Relaxed structures: Pm-3m YAg(110) on Fd-3m ZnRh2O4(110)

3 cells of YAg(110) on 1 of ZnRh2O4(110), with [1-11] along [1-10]; the film is strained by −3.8% and −3.8% in the plane and +3.6% along its normal. The learned potential PET-MAD placed the film on the substrate, for up to three pairs of terminations. DFT then relaxed up to 6 Å on each side of the interface, with the rest of the substrate held and the rest of the film rigid, and the same atoms of each slab alone.

The interface (15 Ag, 64 O, 32 Rh, 15 Y and 16 Zn atoms), relaxed in r2SCAN+rVV10:
142
Lattice="6.0143 0 0 0 8.5055 0 0 0 50.4" pbc="T T F"
Rh 6.014 3.13 7.051
O 0.002 1.215 7.262
O 3.007 1.213 7.368
Rh 1.532 1.063 8.564
Rh 4.483 1.061 8.564
O 1.361 3.161 8.591
O 4.654 3.16 8.59
O 1.627 7.588 8.707
O 4.389 7.587 8.707
Zn 3.008 4.035 8.967
Zn 0.002 6.809 9.142
O 3.008 0.99 10.019
O 0.003 1.149 10.004
Rh 0.001 3.187 10.118
Rh 3.008 7.467 10.13
O 6.013 5.239 10.279
O 3.007 5.412 10.275
Zn 0.002 0.042 11.641
Zn 3.008 2.091 11.649
O 1.38 3.263 11.629
O 4.635 3.265 11.629
Rh 1.502 5.316 11.663
Rh 4.512 5.318 11.663
O 1.606 7.358 11.657
O 4.408 7.358 11.659
O 0 5.234 13.035
O 3.007 5.398 13.035
Rh 0 3.19 13.151
Rh 3.007 7.442 13.151
O 3.007 0.981 13.267
O 0 1.145 13.267
Rh 1.504 1.063 14.654
Rh 4.511 1.063 14.654
O 1.388 3.107 14.654
O 4.627 3.107 14.654
Zn 3.007 4.253 14.654
Zn 0 6.379 14.654
O 1.62 7.524 14.654
O 4.395 7.524 14.654
O 3.007 0.981 16.042
O 0 1.145 16.042
Rh 0 3.19 16.158
Rh 3.007 7.442 16.158
O 0 5.234 16.274
O 3.007 5.398 16.274
Zn 0 0 17.662
Zn 3.007 2.126 17.662
O 1.388 3.272 17.662
O 4.627 3.272 17.662
Rh 1.504 5.316 17.662
Rh 4.511 5.316 17.662
O 1.62 7.36 17.662
O 4.395 7.36 17.662
O 0 5.234 19.049
O 3.007 5.398 19.049
Rh 0 3.19 19.165
Rh 3.007 7.442 19.165
O 3.007 0.981 19.281
O 0 1.145 19.281
Rh 1.504 1.063 20.669
Rh 4.511 1.063 20.669
O 1.388 3.107 20.669
O 4.627 3.107 20.669
Zn 3.007 4.253 20.669
Zn 0 6.379 20.669
O 1.62 7.524 20.669
O 4.395 7.524 20.669
O 3.007 0.981 22.056
O 0 1.145 22.056
Rh 0 3.19 22.172
Rh 3.007 7.442 22.172
O 0 5.234 22.288
O 3.007 5.398 22.288
Zn 0 0 23.676
Zn 3.007 2.126 23.676
O 1.388 3.272 23.676
O 4.627 3.272 23.676
Rh 1.504 5.316 23.676
Rh 4.511 5.316 23.676
O 1.62 7.36 23.676
O 4.395 7.36 23.676
O 0 5.234 25.064
O 3.007 5.398 25.064
Rh 0 3.19 25.179
Rh 3.007 7.442 25.179
O 3.007 0.981 25.296
O 0 1.145 25.296
O 4.43 7.533 26.61
Rh 1.507 1.067 26.694
Rh 4.517 1.064 26.677
O 1.361 3.113 26.712
O 4.622 3.101 26.679
Zn 3 4.222 26.669
Zn 0.009 6.382 26.69
O 1.624 7.524 26.701
O 3.022 0.976 28.084
O 0.004 1.151 28.057
Rh 3.084 7.443 28.12
Rh 5.974 3.164 28.211
O 5.993 5.176 28.305
O 3.042 5.401 28.281
O 4.741 7.323 29.316
Rh 1.514 5.347 29.649
O 1.708 7.36 29.587
O 4.495 3.237 29.709
O 1.364 3.316 29.68
Rh 4.517 5.316 29.661
Zn 0.235 0.132 29.757
Zn 2.845 2.064 29.925
Y 3.49 7.766 30.954
O 0.006 5.268 31.079
O 2.936 5.614 31.136
Y 5.957 2.975 31.342
Rh 1.312 0.611 32.015
Y 1.164 6.238 32.596
Ag 3.022 2.599 32.79
Ag 4.831 0.465 33.149
Ag 4.204 5.219 33.075
Y 1.216 1.239 34.79
Ag 0.036 4.091 34.863
Y 2.984 4.17 35.438
Y 4.993 7.005 35.387
Ag 4.154 1.438 35.607
Ag 1.997 6.971 35.558
Ag 2.051 2.807 37.987
Y 5.058 2.807 37.987
Y 1.048 5.642 37.987
Ag 4.056 5.642 37.987
Ag 0.046 8.477 37.987
Y 3.053 8.477 37.987
Y 1.046 1.389 40.583
Y 3.051 4.224 40.583
Y 5.056 7.059 40.583
Ag 4.054 1.391 40.778
Ag 0.044 4.227 40.778
Ag 2.049 7.062 40.778
Ag 2.049 2.808 42.998
Ag 4.054 5.643 42.998
Ag 0.045 8.478 42.998
Y 5.056 2.808 43.359
Y 1.047 5.643 43.359
Y 3.051 8.479 43.359

The strained slab of Pm-3m YAg(110) alone (15 Ag and 15 Y atoms), relaxed in r2SCAN+rVV10:
30
Lattice="6.0143 0 0 0 8.5055 0 0 0 24" pbc="T T F"
Y 5.015 2.772 6.536
Y 1.005 5.607 6.536
Y 3.01 8.442 6.536
Ag 2.008 2.772 6.976
Ag 4.012 5.607 6.976
Ag 0.003 8.442 6.976
Ag 4.013 1.354 9.127
Ag 0.003 4.189 9.127
Ag 2.008 7.024 9.127
Y 1.006 1.354 9.418
Y 3.01 4.189 9.418
Y 5.015 7.024 9.418
Ag 2.008 2.771 11.995
Y 5.016 2.771 11.995
Y 1.006 5.606 11.995
Ag 4.013 5.606 11.995
Ag 0.004 8.441 11.995
Y 3.011 8.441 11.995
Y 1.003 1.353 14.591
Y 3.008 4.188 14.591
Y 5.013 7.023 14.591
Ag 4.011 1.355 14.786
Ag 0.002 4.191 14.786
Ag 2.006 7.026 14.786
Ag 2.007 2.772 17.005
Ag 4.012 5.607 17.005
Ag 0.002 8.442 17.005
Y 5.013 2.772 17.367
Y 1.004 5.607 17.367
Y 3.009 8.442 17.367

The interface (15 Ag, 64 O, 32 Rh, 15 Y and 16 Zn atoms), relaxed in r2SCAN+rVV10:
142
Lattice="6.0143 0 0 0 8.5055 0 0 0 50.4" pbc="T T F"
O 1.12 3.341 6.907
O 1.909 7.204 7
Rh 1.469 5.368 7.085
Zn 2.135 1.981 7.475
O 5.998 5.281 8.345
O 2.953 5.316 8.369
Rh 5.927 3.287 8.522
Rh 3.035 7.325 8.509
O 3.023 0.884 8.616
O 0.001 1.239 8.658
Rh 1.486 1.058 10.031
Rh 4.524 1.067 10.018
O 1.301 3.102 9.971
Zn 2.966 4.286 10.008
Zn 0.025 6.369 9.964
O 1.689 7.536 10
O 4.446 7.528 10.047
O 4.57 3.123 10.055
O 3.019 0.962 11.423
O 5.997 1.158 11.398
Rh 5.993 3.196 11.525
Rh 3.029 7.439 11.522
O 0.002 5.237 11.631
O 3.004 5.393 11.639
Zn 0 0 13.021
Zn 3.007 2.126 13.021
O 1.388 3.272 13.021
O 4.627 3.272 13.021
Rh 1.504 5.316 13.021
Rh 4.511 5.316 13.021
O 1.62 7.36 13.021
O 4.395 7.36 13.021
O 0 5.234 14.409
O 3.007 5.398 14.409
Rh 0 3.19 14.525
Rh 3.007 7.442 14.525
O 3.007 0.981 14.641
O 0 1.145 14.641
Rh 1.504 1.063 16.029
Rh 4.511 1.063 16.029
O 1.388 3.107 16.029
O 4.627 3.107 16.029
Zn 3.007 4.253 16.029
Zn 0 6.379 16.029
O 1.62 7.524 16.029
O 4.395 7.524 16.029
O 3.007 0.981 17.416
O 0 1.145 17.416
Rh 0 3.19 17.532
Rh 3.007 7.442 17.532
O 0 5.234 17.648
O 3.007 5.398 17.648
Zn 0 0 19.036
Zn 3.007 2.126 19.036
O 1.388 3.272 19.036
O 4.627 3.272 19.036
Rh 1.504 5.316 19.036
Rh 4.511 5.316 19.036
O 1.62 7.36 19.036
O 4.395 7.36 19.036
O 0 5.234 20.423
O 3.007 5.398 20.423
Rh 0 3.19 20.539
Rh 3.007 7.442 20.539
O 3.007 0.981 20.655
O 0 1.145 20.655
Rh 1.504 1.063 22.043
Rh 4.511 1.063 22.043
O 1.388 3.107 22.043
O 4.627 3.107 22.043
Zn 3.007 4.253 22.043
Zn 0 6.379 22.043
O 1.62 7.524 22.043
O 4.395 7.524 22.043
O 3.007 0.981 23.431
O 0 1.145 23.431
Rh 0 3.19 23.547
Rh 3.007 7.442 23.547
O 0 5.234 23.663
O 3.007 5.398 23.663
Zn 0 0 25.05
Zn 3.007 2.126 25.05
O 1.388 3.272 25.05
O 4.627 3.272 25.05
Rh 1.504 5.316 25.05
Rh 4.511 5.316 25.05
O 1.62 7.36 25.05
O 4.395 7.36 25.05
O 0.002 5.22 26.432
O 3.004 5.412 26.409
Rh 5.992 3.194 26.575
Rh 3.028 7.43 26.566
O 3.023 0.976 26.69
O 0.001 1.146 26.677
Rh 4.531 1.049 28.034
Rh 1.503 1.063 28.029
O 4.542 3.062 27.964
Zn 3.018 4.225 27.978
O 4.484 7.525 27.97
O 1.329 3.102 28.096
Zn 6.006 6.343 28.068
O 1.667 7.506 28.086
O 2.971 0.988 29.425
O 3.09 5.4 29.523
O 0.082 1.118 29.571
O 5.952 5.247 29.691
Rh 2.96 7.425 29.665
Rh 0.165 3.212 29.788
Y 1.63 5.143 30.947
Zn 1.281 0.204 30.975
Y 4.389 1.269 30.997
O 4.437 7.491 31.237
O 4.941 3.34 31.548
Rh 4.629 5.374 31.474
Ag 1.916 2.13 32.928
Y 5.586 7.219 33.047
Ag 2.527 7.818 33.083
Y 5.325 3.645 33.65
Ag 2.497 4.984 33.564
Ag 4.233 0.909 34.881
Y 1.256 0.643 35.497
Ag 0.629 5.98 35.613
Ag 2.586 3.298 35.654
Y 3.627 6.408 35.69
Ag 0.601 1.901 38.114
Y 3.608 1.901 38.114
Y 1.603 4.736 38.114
Ag 4.61 4.736 38.114
Ag 2.606 7.571 38.114
Y 5.613 7.571 38.114
Y 1.601 0.484 40.71
Y 5.61 3.319 40.71
Y 3.606 6.154 40.71
Ag 4.609 0.481 40.905
Ag 2.604 3.316 40.905
Ag 0.599 6.151 40.905
Ag 0.599 1.9 43.124
Ag 4.609 4.735 43.124
Ag 2.604 7.57 43.124
Y 3.606 1.899 43.486
Y 1.601 4.734 43.486
Y 5.611 7.57 43.486

The interface (15 Ag, 64 O, 32 Rh, 15 Y and 16 Zn atoms), relaxed in r2SCAN+rVV10:
142
Lattice="6.0143 0 0 0 8.5055 0 0 0 50.4" pbc="T T F"
O 6.001 5.27 6.837
Rh 0 3.436 6.999
O 0.004 1.305 7.132
Zn 0.004 6.482 8.3
Rh 1.523 1.046 8.395
Rh 4.495 1.043 8.395
O 1.389 3.115 8.39
O 4.625 3.114 8.391
O 1.591 7.599 8.488
O 4.428 7.6 8.489
Zn 3.007 4.084 8.715
O 3.01 0.962 9.804
O 6.012 1.179 9.816
Rh 0.001 3.191 9.922
Rh 3.009 7.446 9.867
O 6.014 5.229 10.036
O 3.007 5.417 10.036
Zn 3.01 2.094 11.426
O 1.388 3.271 11.402
O 4.628 3.273 11.403
Rh 1.497 5.324 11.417
Rh 4.517 5.325 11.417
O 1.62 7.358 11.416
O 4.393 7.358 11.418
Zn 0 8.476 11.404
O 0 5.234 12.798
O 3.007 5.398 12.798
Rh 0 3.19 12.914
Rh 3.007 7.442 12.914
O 3.007 0.981 13.03
O 0 1.145 13.03
Rh 1.504 1.063 14.418
Rh 4.511 1.063 14.418
O 1.388 3.107 14.418
O 4.627 3.107 14.418
Zn 3.007 4.253 14.418
Zn 0 6.379 14.418
O 1.62 7.524 14.418
O 4.395 7.524 14.418
O 3.007 0.981 15.805
O 0 1.145 15.805
Rh 0 3.19 15.921
Rh 3.007 7.442 15.921
O 0 5.234 16.037
O 3.007 5.398 16.037
Zn 0 0 17.425
Zn 3.007 2.126 17.425
O 1.388 3.272 17.425
O 4.627 3.272 17.425
Rh 1.504 5.316 17.425
Rh 4.511 5.316 17.425
O 1.62 7.36 17.425
O 4.395 7.36 17.425
O 0 5.234 18.812
O 3.007 5.398 18.812
Rh 0 3.19 18.928
Rh 3.007 7.442 18.928
O 3.007 0.981 19.044
O 0 1.145 19.044
Rh 1.504 1.063 20.432
Rh 4.511 1.063 20.432
O 1.388 3.107 20.432
O 4.627 3.107 20.432
Zn 3.007 4.253 20.432
Zn 0 6.379 20.432
O 1.62 7.524 20.432
O 4.395 7.524 20.432
O 3.007 0.981 21.82
O 0 1.145 21.82
Rh 0 3.19 21.936
Rh 3.007 7.442 21.936
O 0 5.234 22.052
O 3.007 5.398 22.052
Zn 0 0 23.439
Zn 3.007 2.126 23.439
O 1.388 3.272 23.439
O 4.627 3.272 23.439
Rh 1.504 5.316 23.439
Rh 4.511 5.316 23.439
O 1.62 7.36 23.439
O 4.395 7.36 23.439
O 0 5.234 24.827
O 3.007 5.398 24.827
Rh 0 3.19 24.943
Rh 3.007 7.442 24.943
O 3.007 0.981 25.059
O 0 1.145 25.059
Rh 1.516 1.064 26.439
Rh 4.496 1.07 26.441
O 1.416 3.105 26.424
O 4.618 3.115 26.399
Zn 6.006 6.413 26.423
Zn 3.014 4.287 26.471
O 1.629 7.517 26.475
O 4.373 7.533 26.473
O 0.005 1.185 27.787
O 2.996 0.977 27.867
Rh 5.987 3.208 27.889
Rh 3.015 7.426 28.03
O 5.968 5.244 28.054
O 3.015 5.395 28.096
O 4.535 3.327 29.212
Zn 0.103 8.472 29.241
Zn 2.929 2.222 29.405
O 4.491 7.349 29.417
O 1.232 3.166 29.51
Rh 1.36 5.23 29.473
Rh 4.577 5.34 29.493
O 1.613 7.286 29.503
O 2.939 5.237 30.823
Y 5.613 3.091 31.062
O 3.562 2.246 31.308
Rh 5.033 7.931 31.407
Y 1.558 6.649 31.679
Ag 2.421 3.68 32.73
Ag 4.562 5.668 32.668
Y 3.544 0.835 32.82
Ag 0.598 0.905 32.963
Ag 0.354 4.537 34.368
Y 5.756 7.474 34.986
Y 3.429 4.904 35.294
Ag 4.626 1.967 35.444
Y 1.563 2.109 35.428
Ag 2.736 7.836 35.461
Ag 0.613 0.698 37.927
Y 3.62 0.698 37.927
Ag 2.617 3.534 37.927
Y 5.625 3.534 37.927
Y 1.615 6.369 37.927
Ag 4.622 6.369 37.927
Y 1.613 2.115 40.522
Y 3.617 4.95 40.522
Y 5.622 7.785 40.522
Ag 4.62 2.118 40.718
Ag 0.611 4.953 40.718
Ag 2.616 7.788 40.718
Ag 0.611 0.699 42.937
Ag 2.616 3.534 42.937
Ag 4.621 6.37 42.937
Y 3.618 0.7 43.299
Y 5.623 3.535 43.299
Y 1.613 6.37 43.299
